Relaxed point defects in ZnIn2O4 (Fd-3m)

Each is one defect in a periodic cell, named by the atoms that it adds and removes. Nearby atoms may have rearranged, and its site needn't be the most stable one. Unless it was free, the lattice is the bulk crystal's, which may come from another functional.

Zn in place of one O atom (In24O47Zn13, charge +4), loosely relaxed in r2SCAN:
84
Lattice="-8.9253 -4.4627 4.4627 -4.4627 4.4627 8.9253 -4.4627 8.9253 -4.4627" pbc="T T T"
In -6.693 8.945 -2.161
In -4.477 6.638 -2.135
O -6.692 6.746 -2.111
O -11.194 4.504 -0.074
O -4.375 2.194 0.049
In -2.228 2.281 0.012
In -8.907 4.447 0.038
Zn -11.28 6.546 -0.016
In -6.654 6.708 0.042
O -4.49 6.77 0.005
O -6.654 8.866 0.004
O -6.764 4.564 0.089
O -9.158 6.661 0.181
Zn -13.144 4.716 0.502
Zn -7.778 1.109 1.114
Zn -7.8 10.069 1.117
O -4.328 0.144 2.092
In -11.144 0.022 2.248
O -11.216 2.199 2.194
O -2.232 2.196 2.18
In -4.417 2.3 2.212
In -6.674 4.456 2.248
O -8.901 4.603 2.205
O -6.675 6.656 2.194
O -8.953 -0.051 2.307
O -6.616 2.271 2.29
O -13.488 4.333 2.341
O -4.505 4.433 2.283
In -8.742 6.738 2.34
O -9.023 8.862 2.322
Zn -5.418 -0.901 3.165
Zn -10.059 3.374 3.361
Zn -5.516 7.841 3.364
O -8.846 -2.255 4.383
O -11.074 -0.04 4.429
In -6.697 2.261 4.423
O -4.531 2.268 4.414
O -6.625 4.439 4.413
In -4.445 4.475 4.441
O -9.002 6.79 4.429
O -11.085 8.871 4.417
In -8.938 0.032 4.464
O -8.846 2.181 4.5
In -13.356 4.482 4.496
O -11.176 4.604 4.522
O -13.255 6.671 4.523
In -8.902 8.992 4.506
O -6.749 8.973 4.524
O -8.866 11.241 4.548
O -6.73 -0.174 4.597
In -11.108 6.746 4.701
Zn -12.257 1.136 5.613
Zn -7.777 5.575 5.602
Zn -12.298 10.067 5.63
O -8.787 0.024 6.636
O -6.767 2.231 6.581
In -15.591 8.871 6.613
In -8.954 2.25 6.67
O -8.958 4.425 6.732
O -13.311 4.538 6.662
In -11.152 4.46 6.747
O -4.375 4.542 6.651
In -13.388 6.684 6.746
O -8.875 8.971 6.657
In -6.672 0.163 6.768
O -11.084 2.293 6.756
O -15.57 6.73 6.785
O -11.209 6.651 6.785
O -6.633 6.763 6.767
O -13.442 8.875 6.795
Zn -5.614 3.333 7.674
Zn -10 -1.12 7.813
Zn -10.024 7.838 7.883
In -11.101 2.245 8.941
O -8.921 2.308 8.868
O -11.046 4.398 8.921
In -8.849 4.495 8.867
O -13.451 6.769 8.925
O -11.182 0.07 8.954
O -13.276 2.188 8.956
O -6.558 4.559 9.001
In -15.592 6.676 8.962
In -13.419 2.265 11.066
O -11.174 2.189 11.221

Zn in place of one O atom (In24O47Zn13, charge +3, atomic moments summing to 0.6 μB), loosely relaxed in r2SCAN:
84
Lattice="-8.9253 -4.4627 4.4627 -4.4627 4.4627 8.9253 -4.4627 8.9253 -4.4627" pbc="T T T"
In -6.698 8.949 -2.159
In -4.484 6.641 -2.125
O -6.693 6.757 -2.098
O -11.181 4.511 -0.072
O -4.377 2.197 0.038
In -2.225 2.278 0.012
In -8.894 4.449 0.029
O -4.506 6.77 0.018
O -6.649 8.88 0.002
O -6.751 4.559 0.091
Zn -11.26 6.562 0.072
O -9.11 6.663 0.126
In -6.681 6.718 0.062
Zn -13.13 4.718 0.505
Zn -7.774 1.116 1.117
Zn -7.793 10.078 1.132
O -4.335 0.151 2.086
In -11.144 0.02 2.248
O -11.217 2.197 2.196
O -2.243 2.2 2.174
In -4.428 2.311 2.2
O -8.903 4.582 2.194
O -6.752 6.664 2.209
O -8.955 -0.049 2.301
O -6.619 2.28 2.297
O -13.492 4.335 2.341
O -4.52 4.447 2.286
In -6.701 4.472 2.266
In -8.864 6.744 2.336
In -11.135 8.948 2.305
O -8.971 8.918 2.329
Zn -5.413 -0.917 3.16
Zn -10.054 3.37 3.361
Zn -5.553 7.84 3.353
O -8.846 -2.253 4.384
O -11.078 -0.039 4.43
In -6.678 2.227 4.445
O -4.511 2.278 4.403
O -6.621 4.415 4.432
In -4.446 4.476 4.448
O -6.73 -0.139 4.547
In -8.938 0.039 4.459
O -8.841 2.185 4.505
In -13.362 4.483 4.499
O -11.183 4.583 4.519
O -13.277 6.667 4.523
O -8.961 6.795 4.47
O -11.078 8.914 4.461
In -8.902 8.994 4.503
O -6.741 8.989 4.534
In -11.109 6.746 4.59
O -8.85 11.257 4.564
Zn -12.259 1.142 5.617
Zn -7.778 5.58 5.598
Zn -12.283 10.068 5.631
O -8.817 0.023 6.627
O -6.752 2.143 6.6
In -15.585 8.883 6.62
In -8.932 2.226 6.685
O -8.941 4.405 6.736
O -13.311 4.534 6.668
In -11.137 4.469 6.722
O -4.38 4.53 6.662
In -13.368 6.693 6.731
O -11.196 6.653 6.715
O -8.868 8.98 6.665
O -11.076 2.297 6.757
O -15.551 6.746 6.787
O -6.625 6.762 6.774
O -13.437 8.881 6.792
Zn -5.619 3.288 7.676
Zn -10.004 -1.119 7.811
Zn -10.036 7.832 7.854
In -11.114 2.256 8.942
O -8.934 2.314 8.884
O -11.048 4.411 8.906
In -8.847 4.497 8.865
O -13.436 6.769 8.915
O -11.186 0.079 8.957
O -13.292 2.192 8.957
O -6.558 4.55 8.998
In -15.58 6.685 8.961
In -13.414 2.26 11.076
O -11.184 2.187 11.227

Zn in place of one In atom (In23O48Zn13, charge -1), relaxed in r2SCAN:
84
Lattice="-8.9253 -4.4627 4.4627 -4.4627 4.4627 8.9253 -4.4627 8.9253 -4.4627" pbc="T T T"
In -4.492 6.643 -2.288
O -6.665 6.753 -2.173
In -6.687 8.925 -2.23
O -11.116 4.392 -0.052
O -4.512 6.741 -0.081
O -6.627 8.876 -0.055
In -2.226 2.23 -0.003
In -8.946 4.461 0.022
In -6.693 6.692 -0.002
O -4.409 2.178 0.054
O -6.756 4.509 0.051
O -8.872 6.643 0.078
Zn -7.834 1.115 1.11
Zn -12.249 5.583 1.137
Zn -7.819 10.019 1.139
O -4.411 0.052 2.183
O -11.219 2.167 2.165
In -4.459 2.229 2.23
O -2.273 2.184 2.181
O -8.872 4.529 2.192
In -6.695 4.46 2.226
O -6.718 6.632 2.169
O -8.991 -0.058 2.281
O -6.646 2.277 2.28
O -13.437 4.393 2.27
O -4.509 4.407 2.277
In -8.891 6.742 2.284
O -11.089 6.755 2.295
O -8.953 8.892 2.314
In -11.103 8.952 2.281
Zn -10.061 3.339 3.324
Zn -5.571 -1.117 3.373
Zn -5.601 7.829 3.357
O -8.968 -2.182 4.416
O -11.104 -0.057 4.392
O -4.511 2.282 4.405
O -6.638 4.409 4.405
In -13.363 4.46 4.441
O -8.953 6.784 4.432
O -11.068 8.892 4.431
In -8.922 -0.002 4.462
O -6.741 0.055 4.531
O -8.878 2.179 4.507
In -6.695 2.23 4.462
O -11.193 4.529 4.513
In -4.46 4.462 4.461
O -13.307 6.643 4.514
In -11.101 6.742 4.492
Zn -8.924 8.921 4.464
O -6.778 8.955 4.492
O -8.895 11.063 4.49
Zn -12.276 1.115 5.55
Zn -7.827 5.602 5.559
Zn -12.245 10.019 5.566
O -8.853 0.054 6.644
O -6.75 2.202 6.634
O -13.332 4.509 6.629
O -4.403 4.514 6.639
In -6.74 8.896 6.643
O -8.892 8.955 6.606
In -8.922 2.229 6.69
O -11.105 2.276 6.738
O -8.98 4.408 6.747
In -11.157 4.459 6.689
O -11.214 6.631 6.666
In -13.386 6.692 6.694
O -15.557 6.753 6.719
In -15.613 8.924 6.698
O -6.633 6.721 6.752
O -13.438 8.876 6.757
Zn -10.012 -1.117 7.816
Zn -5.558 3.322 7.827
Zn -10.028 7.828 7.783
In -11.154 2.231 8.924
O -8.978 2.282 8.872
O -11.106 4.408 8.875
In -8.922 4.462 8.925
In -15.673 6.642 8.891
O -13.465 6.741 8.874
O -11.202 0.053 8.974
O -13.33 2.178 8.976
O -6.745 4.515 8.981
O -11.203 2.183 11.11
In -13.387 2.23 11.158

In in place of one O atom (In25O47Zn12, charge +3), loosely relaxed in r2SCAN:
84
Lattice="-8.9253 -4.4627 4.4627 -4.4627 4.4627 8.9253 -4.4627 8.9253 -4.4627" pbc="T T T"
In -4.43 6.69 -2.163
In -6.713 8.951 -2.17
O -6.602 6.79 -2.15
In -2.252 2.282 0.019
O -11.176 4.485 0.014
In -8.873 4.502 0.027
In -6.651 6.724 0.03
O -4.473 6.808 -0.028
O -6.594 8.91 -0.02
O -4.388 2.168 0.07
Zn -13.331 4.539 0.084
O -6.711 4.564 0.086
O -8.875 6.681 0.131
Zn -7.776 1.125 1.114
Zn -7.775 10.094 1.123
In -11.785 6.013 1.581
In -11.14 0.017 2.245
O -4.393 0.06 2.177
O -11.196 2.21 2.192
In -4.45 2.246 2.248
O -2.264 2.179 2.191
O -13.369 4.484 2.201
O -8.888 4.607 2.204
O -6.65 6.668 2.207
In -11.144 8.947 2.244
O -8.96 -0.035 2.303
O -6.63 2.305 2.269
O -4.491 4.412 2.304
In -6.658 4.479 2.254
In -8.744 6.772 2.306
O -8.98 8.915 2.315
Zn -5.55 -1.108 3.335
Zn -10.015 3.364 3.371
Zn -5.508 7.844 3.378
O -11.085 -0.036 4.425
In -6.713 2.214 4.401
O -4.524 2.294 4.445
O -6.626 4.409 4.44
O -8.954 6.81 4.431
O -11.067 8.915 4.407
O -8.919 -2.287 4.465
In -8.927 0.009 4.461
O -6.75 -0.001 4.538
O -8.88 2.178 4.506
In -13.352 4.504 4.504
In -4.456 4.466 4.484
O -11.178 4.61 4.499
O -13.252 6.682 4.509
In -8.893 9.011 4.486
O -6.735 9.008 4.525
O -8.862 11.277 4.524
In -11.077 6.775 4.647
Zn -12.271 1.125 5.611
Zn -7.775 5.584 5.611
Zn -12.261 10.093 5.61
O -8.849 0.002 6.638
O -6.832 2.115 6.552
O -8.861 9.003 6.647
In -8.982 2.216 6.672
In -11.132 4.477 6.731
O -13.299 4.562 6.669
In -13.362 6.72 6.733
O -11.182 6.667 6.738
In -15.559 8.949 6.68
O -11.116 2.303 6.756
O -8.946 4.41 6.761
O -4.4 4.517 6.785
O -15.539 6.789 6.784
O -6.606 6.762 6.78
O -13.405 8.907 6.787
Zn -5.762 3.203 7.599
Zn -10.05 -1.107 7.836
Zn -10.008 7.843 7.877
In -11.135 2.245 8.936
O -8.939 2.293 8.862
O -11.081 4.41 8.897
In -8.901 4.464 8.93
O -13.412 6.806 8.911
O -11.209 0.059 8.996
O -13.315 2.169 8.999
O -6.596 4.516 8.986
In -15.548 6.698 8.958
O -11.194 2.178 11.121
In -13.365 2.281 11.136

In in place of one O atom (In25O47Zn12, charge +5), loosely relaxed in r2SCAN:
84
Lattice="-8.9253 -4.4627 4.4627 -4.4627 4.4627 8.9253 -4.4627 8.9253 -4.4627" pbc="T T T"
In -6.67 8.964 -2.15
In -4.466 6.646 -2.128
O -6.686 6.762 -2.104
O -11.2 4.462 -0.065
O -4.382 2.19 0.05
In -2.248 2.288 0.016
In -8.854 4.402 0.039
In -6.629 6.714 0.045
O -4.477 6.781 0.005
O -6.648 8.87 0.01
O -6.738 4.569 0.092
In -11.289 6.544 0.119
O -9.139 6.657 0.19
Zn -13.252 4.576 0.43
Zn -7.771 1.098 1.113
Zn -7.805 10.064 1.108
O -4.291 0.172 2.064
In -11.157 0.019 2.248
O -11.209 2.194 2.185
O -2.232 2.207 2.181
In -4.415 2.312 2.213
In -6.661 4.458 2.248
O -8.901 4.617 2.195
O -6.647 6.657 2.194
O -8.953 -0.061 2.314
O -6.618 2.268 2.29
O -13.464 4.348 2.327
O -4.501 4.438 2.286
O -9.037 8.861 2.329
In -8.696 6.746 2.38
Zn -5.414 -0.887 3.031
Zn -10.069 3.386 3.35
Zn -5.503 7.848 3.361
O -8.897 -2.273 4.393
O -11.096 -0.035 4.428
In -6.71 2.282 4.415
O -4.543 2.27 4.42
O -6.624 4.452 4.414
In -4.442 4.477 4.437
O -11.088 8.885 4.442
In -8.983 0.075 4.457
O -8.853 2.2 4.496
In -13.345 4.49 4.489
O -11.168 4.613 4.519
O -13.251 6.68 4.52
O -8.997 6.8 4.45
In -8.91 9 4.521
O -6.755 8.958 4.523
O -8.864 11.265 4.536
O -6.738 -0.193 4.6
In -11.104 6.752 4.707
Zn -12.265 1.144 5.614
Zn -7.785 5.58 5.602
Zn -12.292 10.076 5.649
O -8.783 0.018 6.622
O -6.79 2.237 6.563
In -15.587 8.839 6.597
In -8.972 2.257 6.67
O -8.958 4.425 6.729
O -13.303 4.537 6.659
O -4.365 4.549 6.658
In -13.385 6.678 6.738
O -8.881 8.981 6.662
In -6.678 0.192 6.807
O -11.09 2.295 6.752
In -11.149 4.465 6.751
O -15.57 6.713 6.785
O -11.209 6.654 6.79
O -6.649 6.762 6.774
O -13.449 8.879 6.811
Zn -5.638 3.325 7.622
Zn -9.997 -1.122 7.811
Zn -10.017 7.834 7.88
In -11.103 2.239 8.928
O -8.925 2.303 8.878
O -11.038 4.384 8.936
In -8.839 4.493 8.852
O -13.441 6.745 8.921
O -11.179 0.074 8.955
O -13.269 2.189 8.959
O -6.538 4.553 8.991
In -15.576 6.647 8.957
In -13.453 2.262 11.052
O -11.176 2.188 11.274

In in place of one O atom (In25O47Zn12, charge +4, atomic moments summing to 0.7 μB), loosely relaxed in r2SCAN:
84
Lattice="-8.9253 -4.4627 4.4627 -4.4627 4.4627 8.9253 -4.4627 8.9253 -4.4627" pbc="T T T"
In -6.69 8.953 -2.156
In -4.468 6.644 -2.133
O -6.677 6.756 -2.113
O -11.182 4.468 -0.057
O -4.381 2.188 0.049
In -2.242 2.289 0.019
In -8.84 4.417 0.015
In -6.651 6.719 0.046
O -4.487 6.78 0.003
O -6.639 8.881 0.002
O -6.719 4.563 0.089
O -9.05 6.666 0.12
Zn -13.241 4.586 0.407
In -11.279 6.557 0.415
Zn -7.771 1.108 1.115
Zn -7.797 10.075 1.116
O -4.325 0.147 2.083
In -11.157 0.011 2.237
O -11.208 2.191 2.184
O -2.248 2.201 2.183
In -4.43 2.3 2.216
O -8.891 4.611 2.176
O -6.676 6.663 2.201
O -8.962 -0.05 2.299
O -6.624 2.283 2.288
O -13.477 4.346 2.312
O -4.501 4.437 2.295
In -6.667 4.47 2.256
O -9.008 8.895 2.319
In -8.746 6.756 2.351
Zn -5.444 -0.936 3.083
Zn -10.055 3.386 3.338
Zn -5.51 7.845 3.36
O -8.903 -2.265 4.397
O -11.1 -0.031 4.421
In -8.978 0.08 4.44
In -6.699 2.26 4.423
O -4.531 2.28 4.419
O -6.621 4.438 4.425
O -8.983 6.8 4.446
O -11.082 8.889 4.439
O -6.742 -0.115 4.539
O -8.854 2.209 4.496
In -13.347 4.49 4.478
In -4.439 4.476 4.453
O -11.17 4.598 4.511
O -13.256 6.677 4.507
In -8.907 9.004 4.501
O -6.75 8.972 4.518
O -8.858 11.266 4.538
In -11.103 6.742 4.65
Zn -12.268 1.145 5.616
Zn -7.784 5.584 5.6
Zn -12.279 10.069 5.633
O -8.814 0.025 6.61
O -6.79 2.186 6.574
In -15.584 8.876 6.633
In -8.967 2.242 6.674
O -8.953 4.417 6.734
O -13.305 4.538 6.653
In -11.147 4.465 6.737
O -4.378 4.535 6.681
In -13.382 6.685 6.718
O -11.203 6.651 6.749
O -8.877 8.979 6.65
In -6.686 0.117 6.782
O -11.093 2.296 6.763
O -15.558 6.738 6.783
O -6.637 6.76 6.776
O -13.434 8.877 6.791
Zn -5.652 3.293 7.627
Zn -10.007 -1.117 7.809
Zn -10.02 7.826 7.862
In -11.109 2.247 8.947
O -8.932 2.304 8.881
O -11.045 4.394 8.925
In -8.844 4.491 8.863
O -13.427 6.754 8.906
O -11.179 0.079 8.974
O -13.277 2.19 8.977
O -6.552 4.547 8.991
In -15.566 6.662 8.955
In -13.424 2.261 11.089
O -11.196 2.171 11.301

In in place of one Zn atom (In25O48Zn11, charge +1), loosely relaxed in r2SCAN:
84
Lattice="-8.9253 -4.4627 4.4627 -4.4627 4.4627 8.9253 -4.4627 8.9253 -4.4627" pbc="T T T"
O -6.645 6.743 -2.176
In -4.473 6.655 -2.218
O -11.081 4.388 -0.074
O -4.515 6.746 -0.051
In -2.268 2.245 -0.013
In -8.886 4.451 -0.013
In -6.697 6.692 0.003
O -6.646 8.87 -0.05
O -4.424 2.174 0.056
O -6.73 4.517 0.053
O -8.89 6.635 0.06
Zn -7.798 1.116 1.11
In -12.272 5.579 1.116
Zn -7.812 10.042 1.116
In -11.157 0.005 2.23
In -2.269 -0.011 2.243
O -4.427 0.054 2.177
O -11.217 2.195 2.169
In -4.465 2.234 2.233
O -2.269 2.168 2.168
O -8.885 4.528 2.167
In -6.691 4.46 2.233
O -6.73 6.641 2.177
In -8.887 6.707 2.244
O -8.98 -0.045 2.279
O -6.646 2.284 2.286
O -13.462 4.387 2.306
O -4.512 4.404 2.284
O -11.082 6.77 2.306
O -8.976 8.879 2.288
Zn -5.583 -1.108 3.341
Zn -10.038 3.352 3.349
Zn -5.571 7.802 3.348
O -8.999 -2.156 4.388
O -11.108 -0.045 4.407
In -8.939 0.039 4.448
O -4.513 2.28 4.412
O -6.641 4.415 4.41
O -8.976 6.747 4.411
O -11.099 8.879 4.411
O -6.758 0.043 4.524
O -8.873 2.198 4.515
In -6.692 2.236 4.458
In -13.4 4.451 4.502
O -11.22 4.528 4.501
In -4.466 4.459 4.46
O -13.328 6.635 4.498
In -11.143 6.707 4.501
In -8.922 8.928 4.465
O -6.746 8.96 4.514
O -8.863 11.119 4.524
Zn -12.277 1.116 5.588
Zn -7.808 5.577 5.579
Zn -12.271 10.042 5.575
O -8.863 0.043 6.629
O -6.748 2.196 6.638
O -8.873 8.959 6.641
In -6.683 0.039 6.704
In -8.929 2.236 6.696
O -11.102 2.284 6.741
O -8.977 4.415 6.746
O -13.334 4.517 6.658
In -11.154 4.46 6.695
O -4.398 4.525 6.653
O -11.21 6.641 6.657
O -15.563 6.744 6.742
In -13.384 6.691 6.691
O -6.642 6.749 6.745
O -13.436 8.87 6.741
Zn -10.046 -1.108 7.804
Zn -5.583 3.349 7.804
Zn -10.039 7.802 7.816
In -11.154 2.234 8.922
O -8.974 2.28 8.874
O -11.103 4.404 8.874
In -8.928 4.459 8.921
In -15.604 6.656 8.913
O -13.437 6.746 8.872
O -11.21 0.054 8.961
O -13.332 2.174 8.964
O -6.734 4.525 8.988
In -11.144 -0.012 11.118
In -13.4 2.245 11.119
O -11.219 2.168 11.117
